Relaxed surfaces of NdNb2O6F (Imma)

Miller indices refer to the conventional cell with roughly a = 7.3 Å, b = 7.5 Å, c = 10.4 Å. A slab's termination, or an adsorbate's site, needn't be the most stable one. Unless it was free, the lattice is the bulk crystal's, which may come from another functional.

A (110) slab (8 F, 16 Nb, 8 Nd and 48 O atoms), relaxed in r2SCAN with the first 26 atoms held:
80
Lattice="10.3571 0 0 0 10.5161 0 0 0 26.0318" pbc="T T F"
Nb 0 2.554 11.702
Nd 5.179 2.554 11.702
Nb 2.589 5.183 11.702
Nd 0 7.812 11.702
Nb 5.179 7.812 11.702
Nb 7.768 10.441 11.702
O 1.251 3.937 12.419
O 6.429 9.195 12.419
O 3.928 4.431 12.927
O 9.107 9.689 12.927
O 0.545 1.202 13.016
F 3.967 1.202 13.016
O 6.97 1.202 13.016
O 1.792 6.46 13.016
O 5.724 6.46 13.016
F 9.145 6.46 13.016
O 9.107 3.231 13.105
O 3.928 8.489 13.105
O 6.429 3.725 13.613
O 1.251 8.984 13.613
Nb 7.768 2.479 14.33
Nd 0 5.108 14.33
Nb 5.179 5.108 14.33
Nb 2.589 7.737 14.33
Nb 0 10.366 14.33
Nd 5.179 10.366 14.33
F 1.435 1.528 7.767
O 6.87 6.801 7.763
O 8.967 9.163 7.793
O 3.888 3.946 7.959
O 8.856 4.639 7.952
O 6.193 9.482 8.309
O 1.229 4.201 8.502
Nb 7.809 8.068 8.7
Nb 2.604 2.975 8.788
O 3.858 1.276 8.96
Nd 5.35 5.598 9.002
Nd 10.129 0.341 9.052
Nb 9.953 5.093 9.209
Nb 5.022 10.387 9.375
O 9.195 6.916 9.597
F 6.224 3.967 10.209
F 0.892 9.357 10.203
O 1.114 2.017 10.265
O 6.379 7.436 10.277
O 8.362 9.319 10.33
O 3.266 3.677 10.506
O 4.217 9.178 10.48
O 6.197 0.756 10.55
O 9.484 3.961 10.583
O 1.234 5.993 10.582
O 8.982 1.266 10.924
O 4.005 6.383 10.879
O 3.804 6.397 15.108
O 9.184 1.279 15.153
O 6.412 1.669 15.45
O 4.305 3.701 15.449
O 8.445 3.985 15.526
O 1.018 6.906 15.481
O 9.395 9 15.552
O 3.183 8.859 15.701
O 1.2 0.226 15.755
F 1.045 3.696 15.823
O 6.292 5.645 15.767
F 6.07 8.822 15.829
O 4.016 0.746 16.435
Nb 10.201 7.792 16.657
Nb 4.774 2.569 16.823
Nd 0.171 2.064 17.03
Nd 4.95 7.321 16.98
O 9.037 6.386 17.072
Nb 7.783 4.687 17.244
Nb 2.631 10.11 17.332
O 6.407 3.461 17.53
O 1.014 8.696 17.723
O 3.677 3.024 18.08
O 9.067 3.716 18.073
O 3.788 9.015 18.238
O 1.692 0.861 18.269
F 6.613 6.134 18.265

A (011) slab (8 F, 16 Nb, 8 Nd and 48 O atoms), relaxed in r2SCAN with the first 32 atoms held:
80
Lattice="7.38 0 0 0.101 12.7237 0 0 0 27.7821" pbc="T T F"
O 7.092 2.355 11.673
O 5.624 4.92 11.673
O 3.452 8.716 11.673
O 1.985 11.282 11.673
Nd 1.926 1.102 12.011
Nb 5.616 1.102 12.011
Nb 0.107 4.283 12.011
Nb 3.797 4.283 12.011
Nb 1.977 7.464 12.011
Nd 5.667 7.464 12.011
Nb 0.157 10.645 12.011
Nb 3.847 10.645 12.011
O 1.969 3.646 12.35
O 0.502 6.211 12.35
O 5.71 10.008 12.35
O 4.242 12.573 12.35
O 3.446 6.194 12.481
O 7.187 12.555 12.481
O 5.668 1.54 13.926
O 6.906 3.951 13.856
O 4.2 4.105 13.926
O 2.028 7.902 13.926
O 3.266 10.313 13.856
O 0.561 10.467 13.926
F 1.813 1.037 14.249
F 5.554 7.399 14.249
Nd 0 0 15.06
Nb 5.56 3.181 15.06
Nd 3.741 6.362 15.06
Nb 1.921 9.543 15.06
F 1.927 5.324 15.87
F 5.668 11.686 15.87
O 1.77 5.297 7.535
F 5.103 3.51 7.572
O 6.17 10.318 7.837
O 4.542 0.093 7.872
F 2.2 9.369 7.928
Nd 4.323 2.126 8.914
Nd 0.379 9.052 8.897
Nb 5.461 11.587 8.929
Nb 1.898 5.315 9.241
F 2.252 1.514 9.795
F 6.189 7.55 9.818
O 3.402 4.401 10.033
O 1.884 7.062 10.037
O 5.695 0.577 10.149
O 0.445 4.477 10.082
O 4.205 10.836 10.101
O 7.111 10.957 10.161
O 4.215 2.415 11.584
O 0.58 8.771 11.589
O 7.287 2.326 15.941
O 5.328 4.777 16.104
O 0.504 8.492 16.176
O 3.395 8.636 16.159
O 1.72 10.996 16.201
O 5.033 2.175 16.716
O 0.092 0.102 17.523
O 3.851 6.486 17.55
Nb 6.818 2.008 17.763
O 3.131 0.075 17.947
Nb 0.074 8.306 17.912
Nd 1.502 4.813 18
O 6.938 6.42 17.971
Nb 3.606 8.412 17.982
O 1.503 2.463 18.142
Nd 5.362 11.626 18.104
O 5.442 8.71 18.255
O 3.71 3.948 18.449
Nb 5.244 5.246 18.369
O 0.154 10.195 18.406
Nb 1.672 11.629 18.376
O 6.696 3.817 18.493
O 3.213 10.225 18.52
Nb 3.426 1.959 18.619
O 1.797 7.835 18.645
O 5.469 1.114 18.861
O 5.081 5.915 19.945
O 1.378 12.103 19.992
O 3.252 1.823 20.298

A (001) slab (4 F, 8 Nb, 4 Nd and 24 O atoms), relaxed in r2SCAN with the first 14 atoms held:
40
Lattice="7.3293 0 0 0 7.5411 0 0 0 25.8771" pbc="T T F"
Nb 1.832 1.885 11.6
Nb 5.497 1.885 11.6
O 0 1.885 12.397
O 2.187 0.492 12.939
O 5.142 0.492 12.939
O 2.187 3.278 12.939
O 5.142 3.278 12.939
F 0 5.656 12.977
O 3.665 5.656 13.644
Nd 0 0 14.189
Nb 3.665 0 14.189
Nd 0 3.771 14.189
Nb 3.665 3.771 14.189
O 3.665 1.885 14.734
O 1.57 0.632 7.485
O 5.759 0.632 7.485
O 0 2.9 8.258
Nb 0 0.513 8.422
Nd 3.665 1.155 8.554
F 3.665 3.485 8.745
O 0 6.077 8.827
Nb 0 4.248 9.413
F 3.665 6.644 9.745
O 1.333 1.048 10.024
O 5.997 1.048 10.024
O 1.483 3.849 10.504
O 5.846 3.849 10.504
Nd 3.665 4.669 10.845
O 3.665 2.112 10.904
F 0 1.891 15.386
O 2.148 4.069 15.41
O 5.181 4.069 15.41
O 2.133 7.233 15.368
O 5.196 7.233 15.368
O 0 5.666 15.66
Nb 1.847 5.637 16.635
Nb 5.482 5.637 16.635
O 3.665 5.795 17.06
O 1.267 5.555 18.222
O 6.063 5.555 18.222

A (112) slab (6 F, 12 Nb, 6 Nd and 36 O atoms), relaxed in r2SCAN with the first 24 atoms held:
60
Lattice="7.38 0 0 -0.2134 10.5139 0 0 0 26.5032" pbc="T T F"
O 3.239 1.449 11.449
O 4.001 9.247 11.366
O 0.294 1.358 11.545
O 6.707 9.333 11.512
Nb 1.764 2.665 11.899
Nd 5.454 2.665 11.899
Nb 5.347 7.922 11.899
O 3.233 3.973 12.254
O 3.987 6.512 12.287
O 0.288 3.882 12.35
O 6.693 6.597 12.433
Nd 0 0 13.744
F 5.567 1.315 13.685
O 1.712 1.912 13.713
O 5.411 4.542 13.65
Nb -0.107 5.257 13.744
Nb 3.583 5.257 13.744
O 1.756 5.972 13.838
O 5.455 8.602 13.775
F 1.6 9.198 13.803
O 0.474 3.917 15.054
O 6.878 6.632 15.138
O 3.18 4.002 15.201
O 3.934 6.541 15.234
O 1.935 3.519 6.992
O 6.556 7.217 7.345
O 3.468 6.738 8.088
Nb 5.083 7.744 8.304
Nd 1.287 8.092 8.308
Nb 1.833 2.522 8.4
O 3.857 9.303 8.54
O 0.312 1.391 8.614
O 3.273 1.368 8.597
O 6.55 9.22 8.799
O 1.556 9.886 9.851
Nb 7.213 0.08 9.983
O 1.902 3.587 10.006
F 1.367 6.716 9.983
O 5.288 7.054 10.022
Nb 3.646 0.003 10.055
F 5.044 4.01 10.083
O 5.459 0.843 10.196
Nd 3.353 5.509 10.196
Nd 1.747 7.749 15.614
Nb 1.777 2.779 15.817
Nb 5.336 7.789 15.832
O 6.938 9.16 15.886
O 0.32 1.28 16.035
O 3.158 1.32 16.318
O 3.849 8.945 16.297
Nb -0.122 10.429 17.227
Nd 3.901 4.942 17.301
O 1.949 3.502 17.434
F 2.15 6.492 17.434
O 5.384 6.901 17.389
Nb 3.717 0.096 17.575
O 1.546 9.662 17.598
O 5.549 10.445 17.936
F 5.18 3.398 17.965
O 3.314 0.655 19.141
